Relaxed structures from a DFT study of O on S's site in free-standing monolayer GeS (puckered)

They can include metastable forms and reference structures, such as a clean host or a free molecule. Learned potentials proposed many of the starting structures, and made any amorphous part.

A slab (Ge50OS49, charge -2), relaxed in r2SCAN+rVV10:
100
Lattice="17.6653 0 0 0 23.0312 0 0 0 19" pbc="T T F"
Ge 0.001 4.673 8.006
Ge 17.662 0.156 8.121
Ge 3.578 4.642 8.112
Ge 14.086 4.644 8.112
Ge 7.082 13.767 8.105
Ge 10.592 13.765 8.107
Ge 7.079 18.304 8.085
Ge 10.593 18.306 8.092
Ge 7.082 4.566 8.154
Ge 10.582 4.566 8.154
Ge 3.547 9.241 8.158
Ge 7.064 9.236 8.169
Ge 10.605 9.236 8.171
Ge 14.121 9.241 8.16
Ge 0.002 9.25 8.157
Ge 3.531 13.847 8.164
Ge 14.14 13.843 8.163
Ge 0.001 13.869 8.204
Ge 3.506 22.92 8.184
Ge 7.001 22.922 8.228
Ge 10.663 22.925 8.227
Ge 14.158 22.922 8.187
S 1.776 3.072 8.276
S 15.889 3.073 8.271
S 5.343 16.66 8.312
S 12.329 16.665 8.324
Ge 3.567 18.386 8.262
Ge 14.099 18.395 8.268
S 5.294 2.99 8.435
S 12.371 2.99 8.435
S 1.771 7.634 8.422
S 15.898 7.634 8.422
S 8.837 12.095 8.375
S 5.275 12.186 8.414
S 12.395 12.183 8.416
S 8.836 16.69 8.366
Ge -0.001 18.53 8.388
S 8.832 2.95 8.475
S 5.296 7.613 8.455
S 8.834 7.622 8.452
S 12.372 7.611 8.455
S 1.762 12.224 8.459
S 15.908 12.22 8.457
S 1.732 16.813 8.477
S 15.932 16.818 8.485
S 8.833 21.382 8.497
S 5.247 21.32 8.567
S 12.416 21.324 8.568
S 1.634 21.537 8.648
S 16.031 21.537 8.655
O 17.662 1.105 9.877
S 0.001 5.305 10.338
S 3.439 0.73 10.42
S 14.224 0.73 10.422
S 3.518 5.286 10.426
S 7.067 5.299 10.443
S 10.599 5.298 10.443
S 14.15 5.285 10.426
S 3.529 9.915 10.449
S 7.073 14.418 10.374
S 10.597 14.419 10.377
S 3.546 14.532 10.44
S 14.126 14.527 10.44
S 7.097 18.977 10.387
S 10.567 18.979 10.393
S 7.02 0.677 10.501
S 10.644 0.68 10.5
Ge 1.496 2.208 10.516
Ge 16.163 2.212 10.513
S 0.002 9.919 10.454
S 7.057 9.917 10.456
S 10.612 9.915 10.457
S 14.14 9.913 10.452
S 0.002 14.511 10.484
S 3.634 18.778 10.527
S 14.04 18.803 10.53
Ge 5.32 16.164 10.642
Ge 12.349 16.155 10.648
Ge 5.231 2.304 10.741
Ge 12.432 2.306 10.742
Ge 1.755 6.901 10.7
Ge 5.289 6.894 10.739
Ge 8.833 6.908 10.737
Ge 12.379 6.893 10.739
Ge 15.913 6.9 10.701
Ge 1.768 11.542 10.739
Ge 5.294 11.546 10.714
Ge 8.835 11.547 10.688
Ge 12.376 11.543 10.717
Ge 15.901 11.542 10.738
Ge 8.832 16.008 10.672
S 0.003 19.026 10.697
Ge 8.831 2.245 10.778
Ge 1.77 16.168 10.759
Ge 15.9 16.166 10.765
Ge 5.209 20.445 10.844
Ge 12.452 20.454 10.847
Ge 8.832 20.557 10.754
Ge 1.301 21.073 10.986
Ge 16.379 21.079 10.994

A slab (Ge50OS49, charge -2), relaxed in HSE06:
100
Lattice="17.7165 0 0 0 23.2662 0 0 0 19" pbc="T T F"
Ge 7.095 13.884 8.141
Ge 10.622 13.884 8.141
Ge 7.107 18.432 8.082
Ge 10.61 18.433 8.082
Ge -0.001 18.571 8.12
Ge 3.529 23.116 8.145
Ge 14.186 23.121 8.149
Ge 3.541 4.624 8.222
Ge 14.176 4.624 8.225
Ge -0.001 4.717 8.189
Ge -0.001 9.31 8.221
Ge 3.553 9.3 8.218
Ge 7.093 9.291 8.216
Ge 10.624 9.29 8.217
Ge 14.163 9.3 8.219
Ge -0.001 13.945 8.178
Ge 3.539 13.944 8.175
Ge 14.177 13.943 8.175
S 1.815 21.43 8.238
S 15.901 21.434 8.239
Ge 7.04 23.11 8.233
Ge 10.675 23.112 8.234
Ge 7.076 4.541 8.253
Ge 10.641 4.541 8.254
S 5.364 16.804 8.338
S 12.353 16.806 8.34
Ge 3.604 18.543 8.254
Ge 14.111 18.544 8.254
S 8.859 12.235 8.416
S 8.859 16.81 8.372
S 1.769 16.937 8.404
S 15.947 16.937 8.406
S 1.732 3.116 8.526
S 15.985 3.115 8.528
S 1.773 7.706 8.521
S 5.321 7.688 8.516
S 8.858 7.68 8.527
S 12.395 7.688 8.516
S 15.943 7.706 8.522
S 1.77 12.32 8.473
S 5.29 12.301 8.454
S 12.426 12.3 8.455
S 15.945 12.319 8.473
S 5.295 21.508 8.537
S 8.858 21.548 8.477
S 12.42 21.511 8.538
S 8.858 2.949 8.564
S 5.279 2.982 8.552
S 12.438 2.982 8.553
Ge 0.001 22.909 8.855
S 3.359 0.617 10.41
S 14.355 0.618 10.414
S -0.001 14.647 10.44
S 7.092 14.55 10.412
S 10.625 14.551 10.412
S 3.541 14.677 10.445
S 14.175 14.676 10.445
S 7.127 19.123 10.372
S 10.59 19.124 10.372
S -0.001 19.266 10.39
S 7.049 0.59 10.513
S 10.666 0.591 10.514
S 7.083 5.334 10.523
S 10.633 5.334 10.524
S 0 5.418 10.521
S 3.552 5.399 10.515
S 14.165 5.399 10.518
S 0 10.036 10.502
S 3.542 10.026 10.497
S 7.081 10.028 10.492
S 10.636 10.028 10.493
S 14.175 10.026 10.498
S 3.652 18.963 10.527
S 14.065 18.969 10.527
Ge 1.444 21.167 10.557
Ge 16.267 21.163 10.557
Ge 8.858 11.655 10.724
Ge 8.858 16.149 10.681
Ge 1.766 16.303 10.695
Ge 5.346 16.291 10.656
Ge 12.37 16.289 10.657
Ge 15.95 16.303 10.696
Ge 8.858 20.719 10.725
Ge 5.175 2.121 10.806
Ge 12.541 2.123 10.808
Ge 8.858 2.163 10.836
Ge 8.858 6.93 10.809
Ge 1.79 7.004 10.816
Ge 5.334 6.97 10.803
Ge 12.383 6.971 10.804
Ge 15.926 7.004 10.817
Ge 5.315 11.648 10.751
Ge 12.401 11.648 10.752
Ge 1.776 11.652 10.762
Ge 15.94 11.652 10.763
Ge 5.268 20.619 10.803
Ge 12.446 20.623 10.804
O 0.001 1.743 10.86
Ge 1.644 2.506 10.915
Ge 16.079 2.508 10.918

A slab (Ge50OS49, charge -2), relaxed in HSE06:
100
Lattice="17.7165 0 0 0 23.2662 0 0 0 19" pbc="T T F"
Ge 0.018 18.482 7.933
Ge 3.584 18.518 7.991
Ge 7.135 18.522 8.041
Ge 14.188 18.52 8.014
Ge 0.112 23.089 8.044
Ge 0.015 13.887 8.072
Ge 3.567 13.906 8.102
Ge 7.085 13.913 8.132
Ge 10.613 13.897 8.126
Ge 14.16 13.88 8.087
Ge 10.671 18.526 8.053
S 1.863 21.351 8.112
Ge 3.616 23.043 8.102
Ge 7.131 23.038 8.076
Ge 14.263 23.128 8.104
Ge 0.035 4.61 8.249
Ge 14.034 4.753 8.182
Ge 0.042 9.273 8.213
Ge 14.121 9.312 8.205
S 1.804 16.871 8.244
S 15.941 16.863 8.248
S 5.4 21.376 8.232
S 15.974 21.432 8.192
Ge 3.556 9.185 8.274
Ge 7.033 9.153 8.286
Ge 10.515 9.26 8.257
S 5.354 16.882 8.301
S 8.917 16.888 8.331
S 12.425 16.884 8.329
S 8.913 21.439 8.288
S 12.449 21.552 8.339
Ge 10.639 23.189 8.253
S 15.831 3.197 8.379
S 1.791 12.293 8.418
S 12.38 12.275 8.427
S 15.946 12.279 8.4
Ge 3.392 4.355 8.491
Ge 7.034 4.408 8.461
Ge 10.627 4.469 8.482
S 12.324 7.726 8.55
S 15.929 7.74 8.51
S 5.326 12.297 8.455
S 8.841 12.297 8.46
S 1.767 7.639 8.613
S 8.812 7.594 8.644
S 5.279 7.56 8.662
S 5.234 2.835 8.762
S 8.864 2.876 8.789
S 12.532 3.037 8.828
S 1.526 2.899 8.866
O 0.22 0.092 9.831
S 0.029 19.146 10.191
S 0.012 14.647 10.33
S 3.556 19.193 10.268
S 7.135 19.162 10.308
S 10.697 19.227 10.328
S 14.23 19.202 10.288
S 3.529 0.189 10.391
S 7.082 0.315 10.403
S 14.452 0.381 10.411
S 10.647 14.63 10.395
S 14.191 14.622 10.353
S 3.554 14.664 10.361
S 7.102 14.67 10.397
Ge 1.776 20.849 10.429
S 10.638 0.32 10.532
S 14.143 5.533 10.489
S 3.536 10.037 10.521
S 7.06 10.02 10.53
S 10.591 10.046 10.524
S 0 10.054 10.481
S 14.156 10.051 10.483
Ge 16.026 20.826 10.483
Ge 15.757 2.412 10.603
S 17.612 5.405 10.553
Ge 12.428 16.25 10.623
Ge 1.78 16.293 10.555
Ge 5.326 16.303 10.605
Ge 8.887 16.282 10.632
Ge 15.958 16.273 10.555
Ge 5.34 20.819 10.551
Ge 8.899 20.844 10.593
Ge 12.475 20.852 10.609
S 3.468 5.269 10.723
S 7.042 5.256 10.717
S 10.621 5.365 10.709
Ge 1.775 11.664 10.729
Ge 12.377 11.659 10.736
Ge 15.941 11.665 10.712
Ge 0.678 1.516 10.836
Ge 15.924 7.083 10.821
Ge 5.306 11.646 10.761
Ge 8.818 11.65 10.767
Ge 5.189 1.726 10.92
Ge 1.716 6.912 10.917
Ge 12.352 7.054 10.859
Ge 8.908 1.799 10.973
Ge 5.259 6.848 10.968
Ge 8.794 6.896 10.953
Ge 13.208 2.346 11.067

A slab (Ge50OS49, charge +1, net moment 1 μB), relaxed in HSE06:
100
Lattice="17.7165 0 0 0 23.2662 0 0 0 19" pbc="T T F"
Ge 0.006 4.698 7.978
Ge 3.597 4.646 8.085
Ge 7.11 4.581 8.149
Ge 14.135 4.646 8.09
Ge 7.104 9.245 8.131
Ge 10.63 9.246 8.134
Ge 0.007 9.295 8.089
Ge 3.583 9.28 8.103
Ge 14.149 9.281 8.108
Ge 10.626 4.581 8.152
Ge 0.007 13.907 8.178
Ge 3.562 13.913 8.175
Ge 7.103 13.923 8.174
Ge 10.631 13.924 8.178
Ge 14.17 13.914 8.181
Ge 7.085 0.026 8.309
Ge 10.649 0.025 8.312
Ge 3.557 0.1 8.311
Ge 14.174 0.097 8.314
S 1.775 3.061 8.289
S 15.956 3.062 8.293
Ge 0.007 18.53 8.271
Ge 3.533 18.579 8.285
Ge 14.199 18.58 8.291
Ge 7.089 18.653 8.275
Ge 10.645 18.653 8.279
S 5.327 7.639 8.426
S 8.867 7.627 8.437
S 12.405 7.64 8.43
S 1.793 7.682 8.365
S 15.939 7.683 8.368
S 5.312 2.986 8.474
S 8.867 2.969 8.513
S 12.422 2.986 8.48
S 1.786 12.305 8.457
S 5.336 12.313 8.47
S 8.867 12.313 8.477
S 12.397 12.313 8.476
S 15.945 12.305 8.461
S 5.324 17.017 8.547
S 1.78 16.949 8.558
S 15.951 16.949 8.562
S 12.409 17.017 8.554
S 8.867 17.057 8.568
S 5.274 21.704 8.64
S 8.867 21.693 8.63
S 12.458 21.702 8.645
S 1.747 21.74 8.685
S 15.985 21.738 8.686
Ge 0.007 22.702 9.758
O 0.006 1.193 10.053
S 0.008 5.374 10.289
S 3.525 5.325 10.388
S 7.087 5.322 10.434
S 10.645 5.322 10.437
S 14.207 5.327 10.392
S 7.098 9.95 10.432
S 0.009 9.953 10.402
S 3.557 9.956 10.412
S 10.633 9.95 10.436
S 14.175 9.956 10.417
S 0.009 14.576 10.498
S 3.564 14.601 10.488
S 7.101 14.64 10.479
S 10.63 14.64 10.483
S 14.168 14.601 10.494
S 7.057 0.773 10.592
S 10.675 0.773 10.595
S 3.429 0.856 10.562
S 14.304 0.853 10.565
Ge 16.137 2.446 10.574
Ge 1.6 2.45 10.571
S 0.009 19.217 10.618
S 3.574 19.243 10.611
S 14.158 19.243 10.618
S 7.083 19.36 10.587
S 10.648 19.36 10.591
Ge 5.31 6.933 10.722
Ge 8.866 6.934 10.737
Ge 12.422 6.934 10.727
Ge 1.773 6.972 10.655
Ge 15.961 6.972 10.658
Ge 1.783 11.552 10.745
Ge 15.951 11.552 10.749
Ge 5.299 2.439 10.811
Ge 8.866 2.373 10.847
Ge 12.435 2.437 10.816
Ge 5.329 11.555 10.759
Ge 8.865 11.555 10.766
Ge 12.403 11.555 10.764
Ge 1.781 16.166 10.847
Ge 5.324 16.215 10.831
Ge 8.865 16.24 10.841
Ge 12.408 16.214 10.838
Ge 15.953 16.166 10.851
Ge 5.31 20.94 10.919
Ge 12.421 20.94 10.924
Ge 8.865 20.964 10.916
Ge 1.804 20.749 11.02
Ge 15.93 20.749 11.022

A slab (Ge50OS49, charge +2), relaxed in HSE06:
100
Lattice="17.7165 0 0 0 23.2662 0 0 0 19" pbc="T T F"
Ge 0.001 4.652 7.957
Ge 3.593 4.615 8.064
Ge 7.107 4.589 8.13
Ge 10.608 4.59 8.129
Ge 14.125 4.615 8.064
Ge 0 9.241 8.079
Ge 3.573 9.229 8.097
Ge 7.09 9.197 8.128
Ge 10.627 9.196 8.128
Ge 14.144 9.228 8.095
Ge 0 13.849 8.179
Ge 3.558 13.864 8.186
Ge 7.095 13.89 8.195
Ge 10.621 13.89 8.194
Ge 14.159 13.864 8.185
Ge 0 18.452 8.211
Ge 3.513 18.526 8.227
Ge 14.203 18.524 8.225
Ge 7.118 0.057 8.271
Ge 10.6 0.057 8.271
Ge 3.673 0.251 8.271
Ge 14.045 0.253 8.274
S 1.767 2.993 8.273
S 15.951 2.993 8.273
Ge 7.072 18.658 8.281
Ge 10.643 18.658 8.28
S 1.784 7.623 8.36
S 5.312 7.582 8.426
S 8.858 7.578 8.431
S 12.405 7.581 8.426
S 15.933 7.623 8.359
S 5.316 2.964 8.451
S 8.858 2.974 8.491
S 12.401 2.965 8.451
S 1.782 12.258 8.473
S 5.333 12.276 8.499
S 8.858 12.285 8.513
S 12.383 12.276 8.497
S 15.935 12.258 8.472
S 1.771 16.906 8.547
S 15.946 16.905 8.546
S 1.771 21.814 8.543
S 15.946 21.816 8.549
S 5.305 17.019 8.583
S 12.41 17.018 8.581
S 8.858 17.08 8.604
S 8.859 21.694 8.604
S 5.271 21.762 8.59
S 12.447 21.763 8.591
Ge 0.002 22.91 9.002
O 0.002 1.053 9.995
S 0 5.303 10.265
S 3.507 5.252 10.374
S 7.076 5.284 10.428
S 10.64 5.284 10.428
S 14.211 5.251 10.374
S 0 9.891 10.397
S 3.547 9.895 10.412
S 7.089 9.888 10.437
S 10.628 9.888 10.436
S 14.169 9.896 10.41
S 3.456 0.855 10.547
S 14.261 0.858 10.549
Ge 1.612 2.408 10.55
Ge 16.103 2.411 10.55
S 0 14.538 10.507
S 3.552 14.57 10.506
S 7.091 14.639 10.502
S 10.625 14.638 10.501
S 14.164 14.569 10.504
S 7.064 0.775 10.567
S 10.653 0.776 10.568
Ge 1.761 6.913 10.647
Ge 15.956 6.913 10.647
S 0 19.241 10.566
S 3.514 19.339 10.554
S 14.201 19.337 10.552
S 7.051 19.414 10.584
S 10.666 19.413 10.583
Ge 5.289 6.885 10.723
Ge 8.858 6.904 10.737
Ge 12.428 6.884 10.723
Ge 8.858 2.387 10.834
Ge 5.332 2.458 10.802
Ge 12.383 2.46 10.802
Ge 1.772 11.488 10.761
Ge 5.32 11.491 10.784
Ge 8.859 11.49 10.795
Ge 12.397 11.492 10.782
Ge 15.944 11.488 10.76
Ge 1.769 16.121 10.858
Ge 15.947 16.12 10.857
Ge 5.303 16.189 10.872
Ge 8.858 16.235 10.879
Ge 12.414 16.188 10.871
Ge 5.294 21.014 10.886
Ge 8.859 21.004 10.909
Ge 12.422 21.013 10.887
Ge 1.758 20.753 11.04
Ge 15.956 20.75 11.043

A slab (Ge50OS49), relaxed in HSE06:
100
Lattice="17.7165 0 0 0 23.2662 0 0 0 19" pbc="T T F"
Ge 0.002 4.617 8.08
Ge 0.002 0.024 8.198
Ge 3.564 4.592 8.175
Ge 7.09 4.551 8.214
Ge 10.627 4.551 8.212
Ge 14.155 4.592 8.171
Ge 3.528 23.121 8.156
Ge 14.191 23.12 8.153
Ge 7.075 23.165 8.228
Ge 10.642 23.164 8.225
S 15.952 2.999 8.347
Ge 0.002 9.247 8.259
Ge 3.562 9.239 8.275
Ge 7.092 9.216 8.295
Ge 10.626 9.216 8.292
Ge 14.158 9.238 8.271
Ge 0.002 13.88 8.313
Ge 3.552 13.88 8.319
Ge 7.09 13.881 8.325
Ge 10.628 13.881 8.323
Ge 14.167 13.879 8.315
Ge 0.002 18.516 8.288
Ge 3.532 18.531 8.302
Ge 7.087 18.542 8.311
Ge 10.63 18.541 8.308
Ge 14.187 18.531 8.297
S 1.767 2.999 8.35
S 8.859 2.937 8.508
S 5.303 2.95 8.476
S 12.415 2.95 8.471
S 1.78 7.637 8.53
S 15.94 7.637 8.527
S 5.312 21.541 8.537
S 12.406 21.541 8.532
S 5.317 7.61 8.573
S 8.859 7.601 8.579
S 12.402 7.61 8.568
S 1.777 12.272 8.611
S 5.322 12.271 8.624
S 8.859 12.272 8.628
S 12.396 12.271 8.62
S 15.943 12.273 8.609
S 1.774 16.912 8.615
S 5.31 16.941 8.629
S 8.859 16.935 8.629
S 12.408 16.94 8.625
S 15.945 16.912 8.613
S 1.717 21.606 8.572
S 8.858 21.576 8.567
S 16.002 21.605 8.569
O 0.001 0.927 9.924
S 3.45 0.633 10.411
S 14.269 0.632 10.407
S 0.001 5.255 10.408
S 7.048 0.652 10.509
S 10.671 0.651 10.506
S 3.525 5.238 10.49
S 7.08 5.237 10.519
S 10.639 5.237 10.517
S 14.194 5.239 10.486
Ge 1.494 2.081 10.563
Ge 16.225 2.081 10.561
S 0.001 9.923 10.566
S 3.545 9.922 10.579
S 7.089 9.917 10.594
S 10.631 9.917 10.591
S 14.174 9.922 10.575
S 0.001 14.591 10.609
S 3.546 14.595 10.613
S 7.087 14.607 10.617
S 10.633 14.608 10.614
S 14.172 14.595 10.609
S 0.001 19.252 10.574
S 3.524 19.29 10.587
S 7.082 19.287 10.595
S 10.637 19.288 10.592
S 14.195 19.29 10.582
Ge 8.86 2.238 10.806
Ge 5.235 2.252 10.769
Ge 12.483 2.252 10.764
Ge 1.756 6.85 10.8
Ge 5.3 6.835 10.848
Ge 12.42 6.836 10.844
Ge 15.962 6.851 10.798
Ge 12.416 20.903 10.846
Ge 8.86 6.835 10.855
Ge 1.771 11.526 10.895
Ge 5.316 11.524 10.908
Ge 8.86 11.523 10.912
Ge 12.403 11.525 10.904
Ge 15.946 11.527 10.893
Ge 1.771 16.201 10.91
Ge 5.312 16.21 10.92
Ge 8.86 16.216 10.919
Ge 12.408 16.211 10.915
Ge 15.947 16.201 10.908
Ge 1.748 20.884 10.865
Ge 5.303 20.902 10.851
Ge 8.86 20.897 10.873
Ge 15.97 20.884 10.862

A slab (Ge50OS49, charge -1, net moment 1 μB), relaxed in HSE06:
100
Lattice="17.7165 0 0 0 23.2662 0 0 0 19" pbc="T T F"
Ge 3.533 4.569 8.146
Ge 14.184 4.569 8.147
Ge 0 4.656 8.121
Ge 7.102 9.247 8.117
Ge 10.614 9.247 8.118
Ge 0 9.278 8.108
Ge 3.559 9.267 8.112
Ge 14.158 9.267 8.113
Ge 0 13.926 8.113
Ge 3.552 13.927 8.122
Ge 7.092 13.923 8.136
Ge 10.625 13.923 8.136
Ge 14.164 13.927 8.123
Ge 0 18.523 8.094
Ge 3.491 23.145 8.145
Ge 14.226 23.146 8.147
Ge 7.066 4.496 8.182
Ge 10.651 4.496 8.182
Ge 7.095 18.537 8.162
Ge 10.622 18.537 8.163
Ge 3.57 18.56 8.174
Ge 14.146 18.56 8.176
Ge 7.067 23.159 8.195
Ge 10.65 23.159 8.196
S 1.791 21.424 8.267
S 15.926 21.424 8.268
S 8.858 7.629 8.432
S 1.776 7.678 8.416
S 5.327 7.656 8.417
S 12.39 7.657 8.417
S 15.941 7.678 8.417
S 1.776 12.314 8.402
S 5.32 12.309 8.41
S 8.858 12.304 8.413
S 12.397 12.309 8.411
S 15.941 12.315 8.402
S 1.791 16.924 8.397
S 5.339 16.91 8.427
S 12.378 16.91 8.428
S 15.925 16.924 8.398
S 5.27 2.93 8.505
S 8.859 2.912 8.513
S 12.447 2.93 8.507
S 1.729 3.056 8.495
S 15.988 3.056 8.496
S 8.859 16.918 8.451
S 5.306 21.551 8.472
S 8.859 21.564 8.479
S 12.411 21.552 8.473
Ge 0 22.875 9.023
S 3.36 0.586 10.419
S 14.357 0.586 10.42
S 7.079 5.302 10.444
S 10.638 5.302 10.445
S 0 5.402 10.44
S 3.55 5.381 10.427
S 14.166 5.381 10.428
S 0 10.002 10.397
S 3.548 9.995 10.401
S 7.09 9.986 10.403
S 10.626 9.986 10.404
S 14.169 9.995 10.401
S 0 14.624 10.4
S 3.545 14.621 10.414
S 7.089 14.598 10.434
S 10.628 14.598 10.434
S 14.172 14.621 10.416
S 0 19.196 10.378
S 7.05 0.591 10.486
S 10.667 0.591 10.487
S 3.555 19.192 10.462
S 7.089 19.229 10.454
S 10.628 19.229 10.455
S 14.162 19.192 10.463
Ge 1.7 20.889 10.589
Ge 16.017 20.889 10.59
Ge 5.334 6.948 10.715
Ge 8.858 6.896 10.725
Ge 12.383 6.948 10.715
Ge 1.792 6.991 10.721
Ge 15.924 6.991 10.722
Ge 1.776 11.606 10.691
Ge 5.323 11.597 10.699
Ge 8.858 11.594 10.701
Ge 12.393 11.597 10.7
Ge 15.941 11.607 10.692
Ge 1.774 16.244 10.687
Ge 5.321 16.231 10.715
Ge 8.858 16.206 10.738
Ge 12.395 16.231 10.716
Ge 15.943 16.244 10.688
Ge 5.168 2.121 10.777
Ge 12.549 2.121 10.779
Ge 8.858 2.178 10.799
Ge 5.288 20.824 10.756
Ge 8.858 20.834 10.761
Ge 12.429 20.824 10.757
O 0 1.785 10.884
Ge 1.649 2.529 10.906
Ge 16.069 2.529 10.906

A slab (Ge50OS49, charge -1, net moment 1 μB), relaxed in HSE06:
100
Lattice="17.7165 0 0 0 23.2662 0 0 0 19" pbc="T T F"
Ge 17.714 4.626 8.081
Ge 17.715 0.06 8.223
Ge 3.586 4.611 8.191
Ge 7.107 4.582 8.248
Ge 14.13 4.613 8.194
Ge 17.715 9.257 8.235
Ge 3.544 23.155 8.191
Ge 14.172 23.157 8.194
S 1.772 3.017 8.349
Ge 10.613 4.583 8.251
Ge 7.116 9.248 8.296
Ge 10.603 9.25 8.298
Ge 3.581 9.255 8.261
Ge 14.135 9.256 8.263
Ge -0.002 13.901 8.29
Ge 3.571 13.908 8.304
Ge 7.109 13.923 8.328
Ge 10.611 13.924 8.33
Ge 14.145 13.909 8.307
Ge -0.002 18.545 8.289
Ge 3.548 18.568 8.313
Ge 7.105 18.589 8.339
Ge 10.615 18.59 8.341
Ge 14.168 18.569 8.316
Ge 7.092 23.208 8.275
Ge 10.628 23.209 8.277
S 15.944 3.016 8.352
S 8.859 2.935 8.534
S 5.31 2.961 8.499
S 12.407 2.959 8.501
S 1.783 7.653 8.5
S 15.933 7.651 8.502
S 5.327 7.624 8.56
S 8.859 7.593 8.571
S 12.39 7.623 8.562
S 1.78 12.298 8.569
S 5.331 12.292 8.6
S 8.859 12.279 8.61
S 12.387 12.291 8.602
S 15.936 12.297 8.571
S 1.777 16.944 8.594
S 8.859 16.948 8.634
S 15.939 16.943 8.596
S 5.317 16.969 8.625
S 12.401 16.968 8.627
S 1.717 21.639 8.58
S 5.319 21.564 8.557
S 8.859 21.586 8.596
S 12.399 21.563 8.559
S 15.999 21.638 8.582
O 0 0.957 9.946
S 3.443 0.644 10.446
S 14.275 0.645 10.449
S 0.001 5.275 10.401
S 3.516 5.248 10.499
S 7.074 5.27 10.543
S 10.642 5.271 10.546
S 14.201 5.251 10.502
S 0.001 9.935 10.536
S 7.042 0.678 10.553
S 10.674 0.678 10.556
Ge 1.496 2.131 10.567
Ge 16.225 2.13 10.569
S 3.537 9.932 10.559
S 7.084 9.947 10.587
S 10.632 9.948 10.589
S 14.181 9.934 10.561
S 0.001 14.599 10.585
S 3.539 14.601 10.598
S 7.08 14.633 10.618
S 10.636 14.633 10.62
S 14.179 14.603 10.601
S 0.001 19.262 10.576
S 3.516 19.298 10.6
S 7.076 19.312 10.623
S 10.64 19.313 10.625
S 14.202 19.3 10.602
Ge 5.21 2.28 10.79
Ge 8.857 2.263 10.832
Ge 12.505 2.279 10.793
Ge 1.749 6.893 10.772
Ge 5.272 6.87 10.837
Ge 12.443 6.869 10.839
Ge 15.971 6.892 10.773
Ge 1.763 11.564 10.849
Ge 8.857 6.869 10.853
Ge 8.856 11.55 10.894
Ge 5.291 11.552 10.881
Ge 12.425 11.55 10.883
Ge 15.957 11.563 10.851
Ge 1.764 16.233 10.88
Ge 5.285 16.233 10.908
Ge 8.857 16.236 10.919
Ge 12.43 16.231 10.911
Ge 15.957 16.231 10.882
Ge 1.739 20.916 10.862
Ge 5.279 20.926 10.863
Ge 8.857 20.918 10.897
Ge 12.436 20.925 10.866
Ge 15.981 20.915 10.864

A slab (Ge50OS49), relaxed in HSE06:
100
Lattice="17.7165 0 0 0 23.2662 0 0 0 19" pbc="T T F"
Ge 0 4.626 7.906
Ge 7.093 9.226 7.895
Ge 10.623 9.226 7.895
Ge 0 9.27 7.868
Ge 3.569 9.257 7.877
Ge 14.148 9.257 7.877
Ge 7.093 13.93 7.931
Ge 10.623 13.93 7.931
Ge 3.582 4.574 8.008
Ge 14.134 4.574 8.008
Ge 3.544 13.948 7.957
Ge 14.173 13.948 7.957
Ge 0 13.957 7.974
Ge 7.094 4.506 8.073
Ge 10.623 4.506 8.073
S 5.318 7.629 8.222
S 8.858 7.618 8.229
S 12.398 7.629 8.222
S 1.782 7.665 8.175
S 15.934 7.665 8.175
S 1.77 12.332 8.209
S 5.313 12.325 8.198
S 8.858 12.303 8.187
S 12.404 12.325 8.198
S 15.946 12.332 8.209
Ge 3.546 18.62 8.234
Ge 7.085 18.63 8.182
Ge 10.631 18.63 8.182
Ge 14.171 18.62 8.234
S 1.763 3.019 8.287
S 15.953 3.019 8.288
Ge 0 18.683 8.348
S 5.327 16.987 8.372
S 8.858 17.012 8.391
S 12.39 16.987 8.372
Ge 3.449 23.228 8.43
Ge 7.047 23.233 8.372
Ge 10.67 23.233 8.372
Ge 14.268 23.228 8.43
S 5.299 2.941 8.468
S 8.858 2.919 8.499
S 12.418 2.941 8.468
S 1.753 17.024 8.465
S 15.964 17.024 8.465
S 5.266 21.642 8.732
S 12.45 21.642 8.732
S 8.858 21.658 8.676
S 1.692 21.703 8.937
S 16.025 21.703 8.937
O 0 1.304 10.218
S 0 5.419 10.186
S 0 9.98 10.163
S 3.547 9.982 10.167
S 7.087 9.977 10.176
S 10.629 9.977 10.176
S 14.17 9.982 10.167
S 7.096 14.566 10.246
S 10.621 14.566 10.246
S 3.526 5.382 10.273
S 7.082 5.372 10.313
S 10.634 5.372 10.313
S 14.191 5.382 10.273
S 0 14.568 10.298
S 3.555 14.575 10.275
S 14.162 14.575 10.275
Ge 0 22.714 10.367
Ge 1.767 7.02 10.487
Ge 5.307 6.99 10.539
Ge 8.858 6.988 10.549
Ge 12.409 6.99 10.539
Ge 15.949 7.02 10.488
Ge 1.773 11.582 10.49
Ge 5.319 11.585 10.487
Ge 8.858 11.584 10.48
Ge 12.398 11.585 10.487
Ge 15.943 11.582 10.49
S 7.102 19.211 10.525
S 10.615 19.211 10.525
S 7.045 0.765 10.637
S 10.672 0.765 10.637
S 3.411 0.874 10.642
S 14.305 0.875 10.642
Ge 1.58 2.497 10.612
Ge 16.135 2.497 10.612
Ge 5.334 16.165 10.631
Ge 8.858 16.157 10.638
Ge 12.383 16.165 10.631
S 3.619 19.092 10.572
S 14.097 19.092 10.572
Ge 1.779 16.15 10.698
Ge 15.938 16.15 10.698
S 0 19.174 10.726
Ge 5.278 2.434 10.818
Ge 8.858 2.36 10.844
Ge 12.438 2.434 10.818
Ge 8.858 20.813 10.915
Ge 5.324 20.765 10.956
Ge 12.392 20.765 10.956
Ge 1.883 20.658 11.132
Ge 15.834 20.658 11.132
